Relaxed structures from a DFT study of these cases:
- tricarbonyl(1,3-cyclohexadiene)ruthenium adsorbed on a full inhibitor layer of trimethoxy(propyl)silane (bound by Si(nPr)(OMe)3 + H* → SiC5H13O2* + CH4O; 2.8 per nm²) on amorphous SiO2 with 4.1 OH per nm²
- the reaction [C5H13O2Si]* + Ru(chd)(CO)3 → [C5H13O2Si]Ru(chd)(CO)2* + CO (Ru(chd)(CO)3 = tricarbonyl(1,3-cyclohexadiene)ruthenium) at a full inhibitor layer of trimethoxy(propyl)silane (bound by Si(nPr)(OMe)3 + H* → SiC5H13O2* + CH4O; 2.8 per nm²) on amorphous SiO2 with 4.1 OH per nm²
- the reaction Ru(chd)(CO)3 → Ru(chd)(CO)2* + CO (Ru(chd)(CO)3 = tricarbonyl(1,3-cyclohexadiene)ruthenium) at a full inhibitor layer of trimethoxy(propyl)silane (bound by Si(nPr)(OMe)3 + H* → SiC5H13O2* + CH4O; 2.8 per nm²) on amorphous SiO2 with 4.1 OH per nm²
- the reaction O-H* + Ru(chd)(CO)3 → O-Ru(CO)3(chd·H)* (Ru(chd)(CO)3 = tricarbonyl(1,3-cyclohexadiene)ruthenium) at a full inhibitor layer of trimethoxy(propyl)silane (bound by Si(nPr)(OMe)3 + H* → SiC5H13O2* + CH4O; 2.8 per nm²) on amorphous SiO2 with 4.1 OH per nm²
- tricarbonyl(1,3-cyclohexadiene)ruthenium adsorbed on a full inhibitor layer of trimethoxy(propyl)silane (bound by Si(nPr)(OMe)3 + H* → SiC5H13O2* + CH4O; 2.8 per nm²), less one molecule per cell, on amorphous SiO2 with 4.1 OH per nm²
- the reaction Ru(chd)(CO)3 → Ru(chd)(CO)2* + CO (Ru(chd)(CO)3 = tricarbonyl(1,3-cyclohexadiene)ruthenium) at a full inhibitor layer of trimethoxy(propyl)silane (bound by Si(nPr)(OMe)3 + H* → SiC5H13O2* + CH4O; 2.8 per nm²), less one molecule per cell, on amorphous SiO2 with 4.1 OH per nm²
- the reaction O-H* + Ru(chd)(CO)3 → O-Ru(CO)3(chd·H)* (Ru(chd)(CO)3 = tricarbonyl(1,3-cyclohexadiene)ruthenium) at a full inhibitor layer of trimethoxy(propyl)silane (bound by Si(nPr)(OMe)3 + H* → SiC5H13O2* + CH4O; 2.8 per nm²), less one molecule per cell, on amorphous SiO2 with 4.1 OH per nm²
- the reaction [C5H13O2Si]* + Ru(chd)(CO)3 → [C5H13O2Si]Ru(chd)(CO)2* + CO (Ru(chd)(CO)3 = tricarbonyl(1,3-cyclohexadiene)ruthenium) at a full inhibitor layer of trimethoxy(propyl)silane (bound by Si(nPr)(OMe)3 + H* → SiC5H13O2* + CH4O; 2.8 per nm²), less one molecule per cell, on amorphous SiO2 with 4.1 OH per nm²

They can include metastable forms and reference structures, such as a clean host or a free molecule. Learned potentials proposed many of the starting structures, and made any amorphous part.

A slab (C24H56O69RuSi32), relaxed in r2SCAN+rVV10 with the first 34 atoms held:
182
Lattice="12.0481 0 0 -0.1842 12.0409 0 0 0 32.5" pbc="T T F"
H 6.495 8.504 6
H 1.397 2.37 6.221
H 5.891 4.253 6.189
H 11.44 11.547 6.236
O 0.269 11.591 6.618
O 0.771 2.226 6.933
O 8.161 3.645 7.092
H 10.633 4.226 7.212
Si 6.606 3.958 7.436
Si 6.571 8.685 7.449
Si 0.771 0.764 7.654
O 7.192 10.182 7.744
H 2.94 4.14 7.884
Si 9.444 3.98 8.027
O 5.941 2.668 8.148
O 7.549 7.546 8.092
O 5.076 8.57 8.086
O 2.237 0.405 8.21
O 6.488 5.182 8.481
O 9.145 0.083 8.704
O 11.695 0.874 8.784
O 9.067 5.368 8.81
O 3.884 10.753 8.875
O 9.703 2.679 8.951
Si 7.654 6.183 8.968
Si 7.948 10.878 9.001
Si 3.326 0.06 9.347
Si 10.2 1.178 9.301
Si 4.285 9.267 9.312
O 8.806 9.659 9.647
O 2.968 8.441 9.835
O 6.863 11.426 10.101
O 5.329 9.28 10.562
O 2.308 11.819 10.685
Si 3.011 4.304 9.326
O 3.041 5.899 9.467
O 4.472 1.158 9.659
Si 5.357 2.512 9.659
O 4.365 3.732 9.992
O 1.777 3.629 10.135
O 7.309 6.46 10.519
Si 2.858 7.025 10.577
O 6.535 2.624 10.771
O 10.35 1.115 10.903
Si 9.184 9.469 11.218
O 1.411 6.788 11.274
O 10.658 10.034 11.477
O 11.724 3.299 11.574
O 4.124 7.049 11.605
Si 1.292 3.338 11.654
O 9.012 7.955 11.741
Si 7.111 11.486 11.719
O 9.029 3.181 11.766
Si 10.445 2.377 11.929
Si 4.986 8.404 11.922
O 7.955 0.868 12.035
Si 7.596 2.44 11.98
Si 7.679 7.055 11.97
Si 1.976 0.318 12.108
O 8.157 10.339 12.102
O 1.967 1.948 12.184
O 0.285 11.869 12.311
O 6.412 7.936 12.529
O 1.729 4.583 12.635
Si 1.189 6.122 12.74
Si 11.402 10.647 12.77
O 5.905 11.317 12.797
O 4.018 9.294 12.867
O 7.998 5.889 13.026
O 2.703 11.644 13.241
O 11.731 6.111 13.344
O 0.27 9.406 13.264
O 10.726 1.824 13.411
O 7.024 2.789 13.453
O 1.938 7.202 13.716
Si 3.335 10.318 13.923
O 10.36 11.271 13.86
Si 1.128 8.512 14.301
Si 5.907 11.349 14.443
Si 10.234 0.72 14.477
O 9.325 4.166 14.545
Si 8.594 5.616 14.507
H 0.888 2.74 14.702
O 8.687 1.05 14.803
Si 7.328 1.955 14.834
O 9.699 6.775 14.84
H 4.567 7.63 14.794
O 2.275 9.502 14.847
Si 11.291 6.529 14.871
O 4.464 10.816 14.944
O 6.181 0.816 14.977
H 2.354 1.779 15.049
O 6.995 10.352 15.106
O 0.044 7.885 15.326
C 1.688 2.561 15.426
H 9.681 3.924 15.418
H 9.663 9.299 15.361
H 2.258 3.483 15.545
O 7.438 5.588 15.637
O 11.031 0.879 15.858
O 11.735 5.367 15.907
H 7.005 6.439 15.885
C 4.809 7.659 15.856
H 7.184 3.867 16.027
O 6.204 7.911 16.035
O 7.196 2.895 16.129
H 4.577 6.69 16.297
H 4.201 8.427 16.337
Si 6.873 9.37 16.423
C 9.582 9.496 16.428
H 9.661 10.572 16.596
O 0.832 11.545 16.631
O 1.143 2.207 16.694
Si 0.2 0.898 16.925
O 8.354 8.992 16.946
H 10.394 8.986 16.943
H 2.837 11.843 17.105
H 2.201 5.595 17.188
H 2.238 10.175 17.199
O 10.223 3.919 17.391
H 4.89 10.432 17.398
C 1.986 11.217 17.394
Si 11.286 5.176 17.466
H 5.413 2.159 17.733
H 9.18 0.24 17.845
O 10.483 6.543 17.844
C 5.885 10.17 17.771
H 0.918 7.645 17.877
H 6.37 11.126 18.009
H 8.615 2.895 18.132
O 5.737 5.452 18.058
H 3.362 3.156 18.162
C 1.924 5.743 18.238
H 2.627 7.793 18.298
C 9.205 3.773 18.385
H 8.547 4.646 18.388
H 4.843 0.689 18.49
H 0.965 3.81 18.453
C 1.713 7.229 18.502
H 1.807 11.337 18.469
C 4.965 1.767 18.648
C 0.7 4.866 18.561
C 11.702 0.961 18.694
H 11.016 10.887 18.665
H 2.776 5.396 18.83
H 5.294 8.357 18.795
H 2.804 1.678 18.887
H 11.169 1.899 18.876
C 3.607 2.422 18.931
C 9.184 12.004 18.887
H 9.216 7.656 18.98
C 5.759 9.319 19.04
C 5.703 4.927 19.076
C 10.135 7.082 19.107
H 8.612 11.099 19.105
C 10.671 11.803 19.157
H 0.572 1.03 19.29
H 9.644 3.648 19.38
H 6.757 9.079 19.422
H 8.981 0.771 19.513
H 1.448 7.404 19.549
H 10.925 7.75 19.463
H 6.947 1.675 19.613
H 0.401 5.015 19.608
C 5.921 1.976 19.801
H 3.939 10.246 19.763
H 9.972 6.303 19.858
C 4.947 10.018 20.123
H 10.813 11.641 20.229
C 3.589 3.084 20.29
H 5.415 10.965 20.406
H 2.706 3.678 20.506
Ru 5.579 3.986 20.725
H 4.851 9.404 21.021
C 5.453 1.831 21.146
C 4.195 2.424 21.41
C 7.361 4.245 21.367
O 8.441 4.39 21.729
C 4.882 5.409 21.793
H 6.051 1.403 21.942
H 3.788 2.463 22.413
O 4.42 6.268 22.397

A slab (C15H48O66Si32), relaxed in r2SCAN+rVV10 with the first 34 atoms held:
161
Lattice="12.0481 0 0 -0.1842 12.0409 0 0 0 30" pbc="T T F"
H 6.495 8.504 6
H 1.397 2.37 6.221
H 5.891 4.253 6.189
H 11.44 11.547 6.235
O 0.269 11.591 6.618
O 0.771 2.226 6.933
O 8.161 3.645 7.092
H 10.633 4.226 7.212
Si 6.606 3.958 7.436
Si 6.571 8.685 7.449
Si 0.771 0.764 7.654
O 7.192 10.182 7.744
H 2.94 4.14 7.884
Si 9.444 3.98 8.027
O 5.941 2.668 8.148
O 7.549 7.546 8.092
O 5.076 8.57 8.086
O 2.237 0.405 8.21
O 6.488 5.182 8.481
O 9.145 0.083 8.704
O 11.695 0.874 8.784
O 9.067 5.368 8.81
O 3.884 10.753 8.875
O 9.703 2.679 8.951
Si 7.654 6.183 8.968
Si 7.948 10.878 9.001
Si 3.326 0.06 9.346
Si 10.2 1.178 9.301
Si 4.285 9.267 9.312
O 8.806 9.659 9.647
O 2.968 8.441 9.835
O 6.863 11.426 10.101
O 5.329 9.28 10.562
O 2.308 11.819 10.685
Si 3.007 4.301 9.327
O 3.01 5.895 9.479
O 4.468 1.162 9.659
Si 5.356 2.516 9.659
O 4.369 3.741 9.988
O 1.782 3.602 10.13
O 7.302 6.465 10.516
Si 2.845 7.029 10.586
O 6.53 2.626 10.774
O 10.357 1.113 10.903
Si 9.189 9.472 11.219
O 1.403 6.796 11.301
O 10.666 10.021 11.498
O 11.729 3.307 11.571
O 4.121 7.048 11.603
O 9.031 3.182 11.739
Si 1.299 3.329 11.652
O 9.009 7.957 11.737
Si 7.112 11.488 11.718
Si 10.447 2.384 11.917
Si 4.98 8.406 11.921
O 7.949 0.873 12.039
Si 7.599 2.447 11.977
Si 7.67 7.066 11.963
Si 1.984 0.307 12.116
O 8.166 10.348 12.101
O 1.959 1.937 12.194
O 0.301 11.838 12.328
O 6.408 7.945 12.526
O 1.754 4.576 12.623
Si 1.206 6.11 12.765
Si 11.403 10.634 12.797
O 5.902 11.305 12.786
O 4.01 9.285 12.871
O 7.982 5.899 13.018
O 2.722 11.64 13.245
O 0.238 9.38 13.326
O 10.726 1.842 13.403
O 11.77 6.052 13.421
O 7.052 2.813 13.454
O 1.957 7.198 13.732
Si 3.343 10.313 13.932
O 10.368 11.289 13.874
Si 1.141 8.496 14.334
Si 5.914 11.354 14.433
Si 10.246 0.741 14.481
O 9.359 4.173 14.46
Si 8.62 5.622 14.477
H 0.851 2.912 14.701
H 4.73 7.302 14.68
O 8.698 1.062 14.809
Si 7.334 1.962 14.834
O 9.712 6.788 14.82
O 6.18 0.828 14.94
Si 11.296 6.509 14.93
O 2.283 9.501 14.862
O 4.484 10.798 14.947
H 2.351 2.045 15.125
H 10.08 4.05 15.088
O 7.02 10.383 15.1
H 9.661 9.304 15.298
O 0.092 7.835 15.381
C 1.627 2.794 15.463
H 2.139 3.749 15.586
O 7.48 5.578 15.626
C 4.928 7.529 15.728
O 11.061 0.941 15.847
H 7.067 6.454 15.829
O 6.299 7.901 15.886
H 7.204 3.86 16.025
O 11.597 5.319 15.996
O 7.184 2.892 16.13
H 4.256 8.322 16.056
H 4.741 6.635 16.323
Si 6.901 9.358 16.382
C 9.599 9.527 16.361
H 9.657 10.608 16.5
O 1.005 11.79 16.544
O 1.05 2.432 16.714
H 2.248 6.368 16.679
Si 0.235 1.032 16.915
O 8.388 9.017 16.915
H 10.428 9.045 16.874
H 2.65 10.651 16.932
H 3.108 0.352 17.104
H 9.437 3.015 17.28
C 2.209 11.582 17.276
H 4.813 9.973 17.516
H 9.217 0.415 17.627
H 8.917 4.688 17.593
Si 11.604 5.41 17.653
C 2.25 6.404 17.775
C 5.877 10.064 17.761
H 6.074 11.143 17.798
O 10.769 6.799 17.887
H 0.97 8.159 17.904
H 2.692 8.531 17.854
C 9.461 3.832 18.003
H 1.629 4.348 18.131
H 3.265 6.13 18.082
C 1.954 7.825 18.24
O 10.809 4.164 18.325
C 1.27 5.364 18.329
H 2.014 11.501 18.351
H 6.537 7.379 18.527
H 10.913 10.938 18.531
C 9.325 0.121 18.674
C 11.728 0.973 18.677
H 8.503 11.293 18.845
H 11.289 1.937 18.949
H 8.956 3.501 18.912
H 4.841 7.721 18.877
H 9.461 7.949 18.942
C 10.592 11.859 19.03
C 10.284 7.261 19.138
C 6.15 9.433 19.136
C 5.867 7.936 19.186
H 0.599 0.901 19.271
H 8.943 0.945 19.281
H 1.98 7.886 19.332
H 1.21 5.453 19.421
H 7.193 9.608 19.414
H 11.073 7.789 19.684
H 9.921 6.432 19.754
H 5.54 9.943 19.888
H 10.653 11.652 20.103
H 5.998 7.544 20.197

A slab (C15H48O66Si32), relaxed in r2SCAN+rVV10 with the first 34 atoms held:
161
Lattice="12.0481 0 0 -0.1842 12.0409 0 0 0 30" pbc="T T F"
H 6.495 8.504 6
H 1.397 2.37 6.221
H 5.891 4.253 6.189
H 11.44 11.547 6.235
O 0.269 11.591 6.618
O 0.771 2.226 6.933
O 8.161 3.645 7.092
H 10.633 4.226 7.212
Si 6.606 3.958 7.436
Si 6.571 8.685 7.449
Si 0.771 0.764 7.654
O 7.192 10.182 7.744
H 2.94 4.14 7.884
Si 9.444 3.98 8.027
O 5.941 2.668 8.148
O 7.549 7.546 8.092
O 5.076 8.57 8.086
O 2.237 0.405 8.21
O 6.488 5.182 8.481
O 9.145 0.083 8.704
O 11.695 0.874 8.784
O 9.067 5.368 8.81
O 3.884 10.753 8.875
O 9.703 2.679 8.951
Si 7.654 6.183 8.968
Si 7.948 10.878 9.001
Si 3.326 0.06 9.346
Si 10.2 1.178 9.301
Si 4.285 9.267 9.312
O 8.806 9.659 9.647
O 2.968 8.441 9.835
O 6.863 11.426 10.101
O 5.329 9.28 10.562
O 2.308 11.819 10.685
Si 3.016 4.304 9.33
O 3.011 5.897 9.487
O 4.472 1.163 9.663
Si 5.363 2.515 9.662
O 4.381 3.744 9.99
O 1.798 3.603 10.139
O 7.304 6.464 10.52
Si 2.84 7.031 10.595
O 6.554 2.629 10.771
O 10.341 1.088 10.9
Si 9.202 9.471 11.216
O 1.401 6.796 11.314
O 11.74 3.274 11.549
O 10.679 10.018 11.488
O 4.12 7.05 11.606
Si 1.311 3.328 11.661
O 9.012 7.957 11.727
Si 7.118 11.473 11.717
O 9.059 3.164 11.833
Si 10.484 2.334 11.92
Si 4.966 8.416 11.921
O 7.959 0.858 12.03
Si 7.596 2.421 11.992
Si 7.658 7.092 11.963
Si 1.984 0.309 12.118
O 8.181 10.345 12.1
O 1.976 1.94 12.202
O 0.29 11.863 12.306
O 6.402 7.98 12.523
O 1.729 4.578 12.636
Si 1.184 6.115 12.783
Si 11.417 10.639 12.786
O 5.916 11.29 12.789
O 3.985 9.294 12.856
O 7.942 5.958 13.056
O 0.287 9.407 13.294
O 2.703 11.638 13.257
O 10.753 1.829 13.412
O 11.743 6.066 13.428
O 7.05 2.78 13.469
H 9.333 3.884 13.576
O 1.941 7.196 13.749
Si 3.332 10.309 13.939
O 10.376 11.28 13.866
Si 1.134 8.507 14.34
Si 5.932 11.318 14.437
Si 10.276 0.728 14.501
O 9.305 4.23 14.477
Si 8.583 5.681 14.521
O 8.728 1.067 14.815
H 4.931 7.538 14.776
Si 7.346 1.939 14.861
H 0.851 3.027 14.887
O 9.699 6.817 14.863
O 2.288 9.495 14.881
O 4.49 10.789 14.933
O 6.213 0.787 14.961
Si 11.285 6.519 14.952
O 7.021 10.325 15.098
H 2.283 2.003 15.186
O 0.046 7.887 15.361
H 9.639 9.496 15.473
C 1.635 2.779 15.608
O 7.477 5.611 15.695
O 11.111 0.897 15.846
H 2.232 3.673 15.792
C 5.011 7.628 15.861
O 11.675 5.386 16.03
H 7.137 6.476 16.027
O 7.17 2.872 16.147
H 7.243 3.838 16.064
O 6.356 7.951 16.228
H 4.308 8.383 16.212
H 4.757 6.669 16.313
Si 6.924 9.48 16.515
H 3.284 0.075 16.566
C 9.651 9.623 16.554
O 1.054 11.757 16.551
O 1.061 2.367 16.845
H 9.881 10.665 16.79
H 9.752 3.096 16.866
Si 0.247 0.955 16.963
H 2.22 6.814 16.973
H 10.413 8.975 16.979
O 8.397 9.263 17.13
C 2.33 11.637 17.175
H 2.567 10.576 17.266
H 4.794 10.23 17.453
H 8.926 4.449 17.663
Si 11.581 5.427 17.674
H 6.045 11.414 17.704
C 9.628 3.624 17.812
C 5.843 10.336 17.751
O 10.612 6.73 17.909
C 1.897 6.936 18.013
H 1.191 7.773 18.004
H 2.533 0.048 18.171
O 10.888 4.095 18.289
H 1.807 4.772 18.3
H 10.515 0.54 18.539
C 1.183 5.656 18.47
H 3.595 8.195 18.526
H 0.31 10.252 18.456
H 9.214 2.941 18.554
C 11.559 0.853 18.665
H 3.824 6.486 18.912
C 3.091 7.295 18.887
H 11.518 1.887 19.023
H 9.332 7.863 19.017
C 10.103 7.11 19.179
H 5.879 8.752 19.227
C 6.025 9.836 19.19
H 10.862 10.21 19.377
C -0.136 10.507 19.42
H 7.057 10.012 19.505
H 1.012 5.695 19.554
H 9.667 6.254 19.702
C -0.014 11.996 19.723
H 1.222 0.227 19.849
H 10.894 7.538 19.804
H 2.774 7.484 19.916
H 4.025 10.307 19.883
H 5.197 11.598 20.143
H 0.35 9.904 20.19
C 5.063 10.514 20.158
H 11.748 0.156 20.691
H 5.212 10.169 21.183

A slab (C15H48O66Si32), relaxed in r2SCAN+rVV10 with the first 34 atoms held:
161
Lattice="12.0481 0 0 -0.1842 12.0409 0 0 0 30" pbc="T T F"
H 6.495 8.504 6
H 1.397 2.37 6.221
H 5.891 4.253 6.189
H 11.44 11.547 6.236
O 0.269 11.591 6.618
O 0.771 2.226 6.933
O 8.161 3.645 7.092
H 10.633 4.226 7.212
Si 6.606 3.958 7.436
Si 6.571 8.685 7.449
Si 0.771 0.764 7.654
O 7.192 10.182 7.744
H 2.94 4.14 7.884
Si 9.444 3.98 8.027
O 5.941 2.668 8.148
O 7.549 7.546 8.092
O 5.076 8.57 8.086
O 2.237 0.405 8.21
O 6.488 5.182 8.481
O 9.145 0.083 8.704
O 11.695 0.874 8.784
O 9.067 5.368 8.81
O 3.884 10.753 8.875
O 9.703 2.679 8.951
Si 7.654 6.183 8.968
Si 7.948 10.878 9.001
Si 3.326 0.06 9.346
Si 10.2 1.178 9.301
Si 4.285 9.267 9.312
O 8.806 9.659 9.647
O 2.968 8.441 9.835
O 6.863 11.426 10.101
O 5.329 9.28 10.562
O 2.308 11.819 10.685
Si 3.02 4.304 9.331
O 3.018 5.897 9.488
O 4.473 1.162 9.663
Si 5.365 2.513 9.663
O 4.384 3.742 9.992
O 1.798 3.605 10.137
O 7.303 6.464 10.519
Si 2.843 7.031 10.595
O 6.556 2.621 10.775
O 10.345 1.086 10.9
Si 9.196 9.47 11.217
O 1.403 6.795 11.311
O 10.671 10.026 11.488
O 11.741 3.272 11.552
O 4.119 7.054 11.611
Si 1.313 3.328 11.658
O 9.014 7.955 11.724
Si 7.113 11.472 11.717
O 9.062 3.16 11.836
Si 10.487 2.331 11.922
Si 4.971 8.416 11.924
O 7.968 0.851 12.035
Si 7.6 2.415 11.996
Si 7.661 7.089 11.963
Si 1.986 0.309 12.118
O 8.168 10.337 12.1
O 1.978 1.94 12.197
O 0.292 11.862 12.312
O 6.404 7.975 12.523
O 1.73 4.579 12.634
Si 1.184 6.116 12.78
Si 11.415 10.637 12.784
O 5.9 11.308 12.781
O 3.997 9.297 12.867
O 7.948 5.951 13.05
O 0.286 9.404 13.285
O 2.71 11.639 13.253
O 10.759 1.823 13.415
O 11.742 6.072 13.421
O 7.059 2.769 13.475
H 9.336 3.878 13.584
O 1.939 7.196 13.75
Si 3.337 10.315 13.944
O 10.373 11.273 13.868
Si 1.131 8.508 14.336
Si 5.932 11.32 14.429
Si 10.291 0.724 14.508
O 9.301 4.224 14.485
Si 8.582 5.678 14.519
O 8.751 1.076 14.843
H 0.844 2.949 14.783
Si 7.36 1.937 14.87
Si 11.285 6.522 14.946
O 9.7 6.808 14.861
H 4.743 7.677 14.867
O 2.287 9.494 14.873
O 4.492 10.797 14.946
O 6.236 0.778 14.972
O 7.043 10.316 15.035
H 2.342 2.013 15.06
O 0.04 7.895 15.358
C 1.662 2.759 15.484
H 2.21 3.691 15.633
O 7.461 5.608 15.682
O 11.153 0.873 15.842
C 4.939 7.718 15.939
H 10.051 10.007 15.881
O 11.698 5.385 16.013
H 7.092 6.473 15.982
H 7.227 3.841 16.058
O 7.172 2.874 16.152
O 6.328 7.949 16.178
H 4.674 6.758 16.383
H 4.321 8.497 16.388
Si 7.038 9.42 16.417
O 1.062 11.685 16.578
O 1.151 2.337 16.744
O 8.531 8.965 16.825
Si 0.315 0.951 16.93
H 9.697 3.039 16.89
C 9.681 9.799 16.885
H 2.204 6.866 17.028
H 2.565 10.397 17.078
H 10.454 9.261 17.434
H 9.465 10.746 17.393
C 2.131 11.326 17.447
H 3.093 0.057 17.461
H 5.117 10.488 17.48
H 8.97 4.508 17.566
Si 11.609 5.389 17.655
C 9.607 3.647 17.789
C 6.168 10.352 17.763
H 6.577 11.369 17.818
O 10.661 6.698 17.931
C 1.933 6.872 18.09
O 10.897 4.053 18.244
H 1.847 4.694 18.169
H 1.238 7.71 18.211
C 1.226 5.555 18.438
H 1.773 11.163 18.469
H 9.131 3.059 18.576
C 11.729 0.904 18.667
H 10.74 1.374 18.673
H 3.656 8.062 18.686
H 3.909 6.316 18.801
C 3.175 7.114 18.938
H 9.156 7.619 18.948
H 11.379 11.896 18.947
H 5.951 8.624 19.05
C 6.256 9.673 19.135
C 10.015 6.981 19.161
H 0.753 2.62 19.388
H 1.082 5.491 19.524
H 7.3 9.653 19.463
C 0.566 1.595 19.712
H 9.668 6.066 19.651
H 1.544 1.104 19.762
H 10.692 7.508 19.842
H 4.344 10.36 19.886
H 2.918 7.146 20
C 5.396 10.368 20.182
H 5.693 11.413 20.301
C 11.973 1.604 21.093
H 11.02 2.138 21.066
H 5.473 9.881 21.156
H 11.774 0.588 21.444
H 0.564 2.094 21.83

A slab (C24H56O69RuSi32), relaxed in r2SCAN+rVV10 with the first 34 atoms held:
182
Lattice="12.0481 0 0 -0.1842 12.0409 0 0 0 32.5" pbc="T T F"
H 6.495 8.504 6
H 1.397 2.37 6.221
H 5.891 4.253 6.189
H 11.44 11.547 6.236
O 0.269 11.591 6.618
O 0.771 2.226 6.933
O 8.161 3.645 7.092
H 10.633 4.226 7.212
Si 6.606 3.958 7.436
Si 6.571 8.685 7.449
Si 0.771 0.764 7.654
O 7.192 10.182 7.744
H 2.94 4.14 7.884
Si 9.444 3.98 8.027
O 5.941 2.668 8.148
O 7.549 7.546 8.092
O 5.076 8.57 8.086
O 2.237 0.405 8.21
O 6.488 5.182 8.481
O 9.145 0.083 8.704
O 11.695 0.874 8.784
O 9.067 5.368 8.81
O 3.884 10.753 8.875
O 9.703 2.679 8.951
Si 7.654 6.183 8.968
Si 7.948 10.878 9.001
Si 3.326 0.06 9.347
Si 10.2 1.178 9.301
Si 4.285 9.267 9.312
O 8.806 9.659 9.647
O 2.968 8.441 9.835
O 6.863 11.426 10.101
O 5.329 9.28 10.562
O 2.308 11.819 10.685
Si 3.011 4.31 9.333
O 3.007 5.902 9.497
O 4.474 1.163 9.665
Si 5.362 2.517 9.662
O 4.376 3.744 9.99
O 1.79 3.617 10.146
O 7.31 6.466 10.519
Si 2.838 7.035 10.607
O 6.557 2.642 10.769
O 10.348 1.083 10.9
Si 9.203 9.476 11.215
O 1.408 6.796 11.343
O 10.682 10.031 11.464
O 11.753 3.261 11.586
O 4.121 7.058 11.615
Si 1.324 3.335 11.674
O 9.02 7.962 11.727
Si 7.118 11.48 11.714
O 9.078 3.162 11.835
Si 10.495 2.316 11.935
Si 4.978 8.417 11.927
O 7.962 0.867 12.023
Si 7.609 2.432 11.982
Si 7.67 7.091 11.963
Si 1.993 0.319 12.115
O 8.181 10.353 12.098
O 2.005 1.949 12.195
O 0.292 11.889 12.305
O 6.413 7.977 12.521
O 1.747 4.579 12.653
Si 1.201 6.115 12.818
Si 11.435 10.64 12.757
O 5.905 11.319 12.776
O 4.014 9.302 12.874
O 7.959 5.947 13.044
O 0.345 9.419 13.216
O 2.718 11.65 13.249
O 10.744 1.794 13.428
O 7.068 2.793 13.465
O 11.774 6.048 13.492
H 9.401 3.896 13.579
O 1.95 7.209 13.777
O 10.386 11.244 13.85
Si 3.347 10.325 13.939
Si 1.142 8.54 14.319
Si 5.935 11.33 14.424
Si 10.268 0.678 14.505
O 9.337 4.232 14.482
Si 8.606 5.683 14.51
O 8.718 1.034 14.794
Si 7.369 1.93 14.833
H 0.573 2.696 14.818
O 9.702 6.832 14.835
H 2.115 1.8 14.934
O 2.293 9.521 14.869
O 4.493 10.822 14.943
O 6.218 0.804 14.951
Si 11.288 6.58 14.985
H 4.613 7.415 14.995
O 7.038 10.334 15.037
O 0.009 7.989 15.323
C 1.467 2.533 15.427
H 2.007 3.475 15.502
O 7.486 5.564 15.671
O 11.036 0.813 15.889
H 10.002 10.007 15.855
H 4.319 3.9 16.026
H 7.304 3.877 15.991
H 7.087 6.409 15.986
C 4.902 7.637 16.025
O 7.226 2.904 16.119
O 6.301 7.922 16.08
H 4.38 1.417 16.192
O 11.703 5.558 16.159
H 4.305 8.474 16.388
Si 6.996 9.386 16.391
H 4.704 6.763 16.648
O 1.115 2.111 16.737
O 0.794 11.443 16.654
H 2.864 11.524 16.744
O 8.49 8.938 16.778
H 10.056 3.129 16.862
C 9.634 9.775 16.854
Si 0.186 0.795 16.999
C 4.204 3.456 17.014
C 4.245 2.03 17.074
H 2.137 6.945 17.24
C 2.02 11.127 17.309
H 10.409 9.229 17.39
H 2.112 10.044 17.364
H 9.415 10.707 17.388
H 5.05 10.384 17.487
H 2.271 4.171 17.59
H 9.029 4.349 17.646
C 9.82 3.613 17.812
Si 11.431 5.677 17.786
O 10.187 6.736 17.84
H 1.054 8.188 17.817
C 6.11 10.277 17.752
H 6.493 11.306 17.808
C 3.298 4.197 17.971
H 3.599 5.246 18.011
Ru 6.008 2.821 18.125
C 1.681 7.355 18.15
H 2.06 11.537 18.321
C 4.338 1.465 18.36
O 10.987 4.227 18.365
H 4.47 0.402 18.514
H 9.461 2.873 18.521
H 3.404 8.611 18.61
H 10.492 0.696 18.675
C 11.562 0.929 18.724
C 6.404 4.574 18.669
C 0.801 6.287 18.804
H 8.495 7.354 18.801
H 0.053 10.231 18.875
H 11.618 1.997 18.957
H 1.407 5.447 19.148
O 6.425 5.651 19.094
C 9.509 7.051 19.05
C 2.765 7.866 19.089
H 5.911 8.554 19.053
C 6.244 9.596 19.121
C 7.227 1.862 19.186
C 4.376 2.45 19.422
C 3.357 3.572 19.375
H 3.411 7.051 19.429
H 7.302 9.553 19.399
H 10.013 7.875 19.567
H 2.373 3.178 19.661
H 9.464 6.186 19.72
H 0.345 6.707 19.712
H 10.637 10.487 19.819
C 11.715 10.669 19.798
C 0.133 0.124 19.877
H 1.211 0.306 19.938
O 7.92 1.248 19.88
H 2.324 8.329 19.976
H 4.395 10.358 19.965
H 3.62 4.326 20.123
C 5.461 10.318 20.21
H 5.817 11.343 20.329
H 4.594 2.075 20.419
H 0.112 10.135 20.64
H 11.769 0.505 20.817
H 5.559 9.813 21.174
O 6.683 3.884 23.772
C 7.254 4.419 24.581
